Relaxed structures: C2/m SrBi2O4(100) on P3221 SiO2(01-11)

4 cells of SrBi2O4(100) on 3 of SiO2(01-11), with [01-1] along [1-213]; the film is strained by −1.3% and −3.2% in the plane and +1.8% along its normal. The learned potential PET-MAD placed the film on the substrate, for up to three pairs of terminations. DFT then relaxed up to 6 Å on each side of the interface, with the rest of the substrate held and the rest of the film rigid, and the same atoms of each slab alone.

The interface (32 Bi, 172 O, 54 Si and 16 Sr atoms), relaxed in r2SCAN+rVV10:
274
Lattice="-2.437 6.8404 0 -12.185 -6.8404 0 0 0 50.4" pbc="T T F"
O -13.514 -1.362 6.531
O -8.64 -1.362 6.531
O -3.766 -1.362 6.531
O -10.377 -3.368 7.33
O -7.94 3.472 7.33
O -3.065 3.472 7.33
Si -9.454 -2.025 7.645
Si -4.58 -2.025 7.645
Si -2.143 4.815 7.645
O -12.298 -5.225 7.795
O -9.861 1.616 7.795
O -4.987 1.616 7.795
Si -10.875 -4.575 8.215
Si -8.438 2.265 8.215
Si -3.564 2.265 8.215
O -12.319 0.99 8.344
O -7.445 0.99 8.344
O -2.571 0.99 8.344
O -10.539 -0.976 8.434
O -5.665 -0.976 8.434
O -3.228 5.864 8.434
Si -10.815 0.562 8.5
Si -5.941 0.562 8.5
Si -1.067 0.562 8.5
O -13.479 -2.534 9.003
O -8.605 -2.534 9.003
O -6.168 4.306 9.003
O -11.085 -4.132 9.776
O -8.648 2.708 9.776
O -3.774 2.708 9.776
O -10.47 0.84 10.446
O -5.596 0.84 10.446
O -0.722 0.84 10.446
Si -13.465 -2.137 10.534
Si -8.591 -2.137 10.534
Si -6.154 4.703 10.534
O -12.473 -0.868 10.818
O -7.599 -0.867 10.818
O -2.725 -0.868 10.818
Si -12.012 -4.604 10.968
Si -9.575 2.236 10.968
Si -4.701 2.236 10.968
O -10.006 -1.704 11.169
O -5.132 -1.704 11.169
O -2.695 5.136 11.169
O -13.042 -3.454 11.397
O -8.168 -3.454 11.397
Si -11.025 -0.511 11.388
Si -6.151 -0.511 11.388
Si -1.277 -0.511 11.388
O -5.731 3.386 11.397
O -11.078 -4.918 12.223
O -8.641 1.922 12.223
O -3.767 1.922 12.223
O -11.078 -0.194 12.964
O -6.204 -0.194 12.964
O -1.33 -0.194 12.964
Si -11.053 -4.657 13.819
Si -8.616 2.183 13.819
Si -3.742 2.183 13.819
O -12.947 -1.725 13.967
O -8.073 -1.725 13.967
O -3.199 -1.725 13.967
O -10.093 -3.396 14.139
O -7.656 3.445 14.139
O -2.782 3.444 14.139
Si -12.012 -0.438 14.255
Si -7.138 -0.438 14.255
Si -2.264 -0.438 14.255
O -12.53 -4.321 14.37
O -10.093 2.519 14.37
O -5.219 2.519 14.37
O -12.947 0.849 14.542
O -8.073 0.849 14.542
O -3.199 0.849 14.542
Si -13.49 -3.06 14.69
Si -8.616 -3.06 14.69
Si -6.179 3.78 14.69
O -11.078 -0.683 15.545
O -6.204 -0.683 15.545
O -1.33 -0.683 15.545
O -13.515 -2.799 16.286
O -8.641 -2.799 16.286
O -6.204 4.042 16.286
Si -11.053 -0.421 17.141
Si -6.179 -0.421 17.141
Si -1.305 -0.421 17.141
O -10.51 -4.33 17.289
O -8.073 2.51 17.289
O -3.199 2.51 17.289
O -10.093 0.84 17.461
O -5.219 0.84 17.461
O -0.345 0.84 17.461
Si -9.575 -3.043 17.576
Si -7.138 3.797 17.576
Si -2.264 3.797 17.576
O -12.53 -0.085 17.691
O -7.656 -0.085 17.691
O -2.782 -0.085 17.691
O -10.51 -1.756 17.863
O -5.636 -1.756 17.863
O -3.199 5.085 17.863
Si -11.053 -5.665 18.012
Si -8.616 1.176 18.012
Si -3.742 1.176 18.012
O -8.641 -3.287 18.867
O -6.204 3.553 18.867
O -1.33 3.553 18.867
O -11.078 -5.403 19.607
O -8.641 1.437 19.607
O -3.767 1.437 19.607
Si -13.468 -2.942 20.437
Si -8.603 -3.074 20.481
O -10.481 -0.143 20.538
O -5.756 -0.112 20.478
Si -6.171 3.812 20.471
O -12.456 -1.76 20.741
O -0.76 -0.031 20.681
O -5.167 5.06 20.745
O -7.661 -1.822 20.817
Si -4.783 1.122 20.832
Si -11.918 -5.672 20.936
Si -9.559 1.144 20.894
O -10.094 -2.748 21.035
O -5.199 -2.658 21.006
O -2.737 4.202 21.002
O -8.085 -4.43 21.174
O -5.616 2.466 21.168
O -12.935 -4.296 21.418
Si -10.979 -1.43 21.355
Si -6.192 -1.419 21.356
Si -3.746 5.432 21.378
O -10.849 -5.836 22.096
O -3.862 0.673 22.069
O -8.644 0.795 22.153
O -11.042 -1.122 22.935
O -6.161 -1.077 22.914
O -3.688 5.679 22.948
Si -1.177 2.775 23.244
O -13.072 -2.538 23.493
O -2.689 2.423 23.482
Si -3.71 1.137 23.608
Si -10.84 -5.542 23.706
Si -8.518 1.156 23.733
O -7.536 2.428 23.826
O -5.674 4.221 23.797
O -12.396 -5.104 23.969
O -7.904 -2.663 24.001
O -9.907 -4.322 24.091
Si -12.068 -1.413 24.178
O -5.065 1.655 24.245
O -9.97 1.551 24.317
Si -4.629 5.392 24.266
Si -6.917 -1.393 24.355
O -12.96 -0.077 24.449
O -3.036 -0.035 24.459
Si -6.148 2.851 24.546
O -7.949 -0.106 24.553
Si -8.435 -3.985 24.771
O -11.465 -1.908 25.534
O -5.963 -1.592 25.582
O -3.899 5.02 25.6
O -6.29 2.956 26.129
O -8.507 -3.86 26.351
Bi -3.617 -1.682 27.069
Bi -8.605 1.775 27.168
Bi -10.508 -2.118 27.436
Bi -1.126 1.658 27.382
O -11.462 -3.972 27.763
Bi -12.124 1.007 27.845
O -11.792 -6.547 27.945
Bi -4.929 1.687 27.904
O -2.079 -0.39 27.979
O -9.781 0.267 27.98
Bi -2.741 5.097 27.99
Bi -6.978 -1.716 28.104
O -6.915 1.014 28.263
O -5.024 3.793 28.359
O -4.979 -1.409 28.836
O -11.93 -1.241 28.769
O -9.011 3.033 28.821
O -1.79 2.247 29.226
O -9.693 -5.142 29.773
O -4.834 1.607 29.937
O -7.746 -1.495 29.998
O -2.756 5.28 30.015
Sr -11.881 -3.735 30.349
Sr -6.901 3.167 30.314
Sr -9.576 -0.108 30.448
Sr -2.218 -0.096 30.463
Sr -13.06 -0.37 31.048
Sr -8.126 -3.651 31.067
Sr -5.792 -0.312 31.092
Sr -3.289 3.161 31.075
O -12.523 -5.737 31.631
O -10.192 -2.307 31.601
O -7.743 1.174 31.609
O -5.322 4.559 31.619
O -13.42 -2.597 32.223
O -6.109 -2.597 32.223
O -10.983 0.823 32.223
O -3.672 0.823 32.223
Bi -10.233 -2.226 33.643
Bi -7.796 1.194 33.643
Bi -0.485 1.194 33.643
Bi -5.359 4.615 33.643
O -8.461 -3.499 33.808
O -13.335 -0.079 33.808
O -6.024 -0.079 33.808
O -3.587 3.341 33.808
O -10.861 -4.36 33.886
O -8.424 -0.94 33.886
O -5.987 2.48 33.886
O -3.55 5.9 33.886
Bi -6.684 -2.187 34.148
Bi -11.558 1.233 34.148
Bi -4.247 1.233 34.148
Bi -1.81 4.653 34.148
Bi -11.684 -3.786 37.063
Bi -9.247 -0.366 37.063
Bi -1.936 -0.366 37.063
Bi -6.81 3.054 37.063
O -9.947 -5.035 37.33
O -7.51 -1.614 37.33
O -5.073 1.806 37.33
O -2.636 5.226 37.33
O -12.343 -5.897 37.407
O -9.906 -2.477 37.407
O -7.469 0.943 37.407
O -5.032 4.364 37.407
Bi -8.136 -3.752 37.572
Bi -13.01 -0.332 37.572
Bi -5.699 -0.332 37.572
Bi -3.262 3.088 37.572
O -12.266 -3.377 38.987
O -9.829 0.043 38.987
O -2.518 0.043 38.987
O -7.392 3.463 38.987
O -8.241 -3.662 39.585
O -13.115 -0.242 39.585
O -5.804 -0.242 39.585
O -3.367 3.178 39.585
Sr -10.206 -2.272 40.157
Sr -7.769 1.148 40.157
Sr -0.457 1.148 40.157
Sr -5.332 4.568 40.157
Sr -13.72 -2.38 40.798
Sr -6.409 -2.38 40.798
Sr -11.283 1.04 40.798
Sr -3.972 1.04 40.798
O -10.818 -4.41 41.357
O -8.381 -0.99 41.357
O -5.944 2.43 41.357
O -3.507 5.851 41.357
O -11.642 -1.28 41.984
O -4.331 -1.28 41.984
O -9.205 2.141 41.984
O -1.894 2.141 41.984
Bi -10.928 -4.325 43.369
Bi -8.491 -0.905 43.369
Bi -6.054 2.516 43.369
Bi -3.617 5.936 43.369
O -6.712 -2.167 43.52
O -11.586 1.253 43.52
O -4.275 1.253 43.52
O -1.838 4.673 43.52
O -11.547 -6.46 43.565
O -9.11 -3.04 43.565
O -6.673 0.381 43.565
O -4.236 3.801 43.565
Bi -12.253 -0.846 43.881
Bi -4.942 -0.846 43.881
Bi -9.816 2.574 43.881
Bi -2.505 2.574 43.881

The strained slab of C2/m SrBi2O4(100) alone (32 Bi, 64 O and 16 Sr atoms), relaxed in r2SCAN+rVV10:
112
Lattice="-2.437 6.8404 0 -12.185 -6.8404 0 0 0 30.24" pbc="T T F"
Bi -10.959 -1.714 6.829
Bi -3.649 -1.714 6.829
Bi -8.522 1.706 6.829
Bi -1.211 1.706 6.829
O -11.675 -6.357 7.168
O -11.646 -3.801 7.228
O -9.238 -2.936 7.168
O -9.208 -0.381 7.228
O -1.898 -0.382 7.228
O -6.801 0.484 7.167
O -6.772 3.039 7.228
O -4.364 3.905 7.168
Bi -9.86 -5.07 7.389
Bi -7.423 -1.65 7.389
Bi -4.986 1.77 7.389
Bi -2.549 5.19 7.389
O -11.611 -1.251 8.708
O -4.301 -1.251 8.708
O -9.174 2.169 8.708
O -1.863 2.169 8.708
O -9.983 -4.971 9.393
O -7.546 -1.55 9.393
O -5.109 1.87 9.393
O -2.672 5.29 9.393
Sr -11.959 -3.579 9.921
Sr -9.522 -0.159 9.921
Sr -2.211 -0.159 9.921
Sr -7.085 3.261 9.921
Sr -8.162 -3.686 10.581
Sr -13.036 -0.266 10.581
Sr -5.725 -0.266 10.581
Sr -3.288 3.154 10.581
O -12.571 -5.714 11.144
O -10.134 -2.294 11.144
O -7.697 1.127 11.144
O -5.26 4.547 11.144
O -13.411 -2.58 11.737
O -6.1 -2.58 11.737
O -10.974 0.84 11.737
O -3.663 0.84 11.737
Bi -10.224 -2.209 13.157
Bi -7.787 1.211 13.157
Bi -0.476 1.211 13.157
Bi -5.35 4.631 13.157
O -8.452 -3.482 13.322
O -13.326 -0.062 13.322
O -6.015 -0.062 13.322
O -3.578 3.358 13.322
O -10.852 -4.344 13.399
O -8.415 -0.924 13.399
O -5.978 2.497 13.399
O -3.541 5.917 13.399
Bi -6.675 -2.17 13.662
Bi -11.549 1.25 13.662
Bi -4.238 1.25 13.662
Bi -1.801 4.67 13.662
Bi -11.675 -3.769 16.577
Bi -9.238 -0.349 16.577
Bi -1.927 -0.349 16.577
Bi -6.801 3.071 16.577
O -9.938 -5.018 16.844
O -7.501 -1.598 16.844
O -5.064 1.823 16.844
O -2.627 5.243 16.844
O -12.334 -5.88 16.921
O -9.897 -2.46 16.921
O -7.46 0.96 16.921
O -5.023 4.38 16.921
Bi -8.127 -3.735 17.085
Bi -13.001 -0.315 17.085
Bi -5.69 -0.315 17.085
Bi -3.253 3.105 17.085
O -12.256 -3.361 18.501
O -9.819 0.059 18.501
O -2.508 0.06 18.501
O -7.382 3.48 18.501
O -8.232 -3.645 19.099
O -13.106 -0.225 19.099
O -5.795 -0.225 19.099
O -3.358 3.195 19.099
Sr -10.196 -2.256 19.671
Sr -7.759 1.165 19.671
Sr -0.448 1.165 19.671
Sr -5.322 4.585 19.671
Sr -13.711 -2.363 20.312
Sr -6.4 -2.363 20.312
Sr -11.274 1.057 20.312
Sr -3.963 1.057 20.312
O -10.809 -4.393 20.871
O -8.372 -0.973 20.871
O -5.935 2.447 20.871
O -3.498 5.867 20.871
O -11.632 -1.263 21.498
O -4.321 -1.263 21.498
O -9.195 2.157 21.498
O -1.884 2.157 21.498
Bi -10.919 -4.308 22.882
Bi -8.482 -0.888 22.882
Bi -6.045 2.532 22.882
Bi -3.608 5.953 22.882
O -6.703 -2.15 23.034
O -11.577 1.27 23.034
O -4.266 1.27 23.034
O -1.829 4.69 23.034
O -11.538 -6.443 23.078
O -9.101 -3.023 23.078
O -6.663 0.397 23.078
O -4.226 3.818 23.078
Bi -12.244 -0.829 23.395
Bi -4.933 -0.829 23.395
Bi -9.807 2.591 23.395
Bi -2.496 2.591 23.395
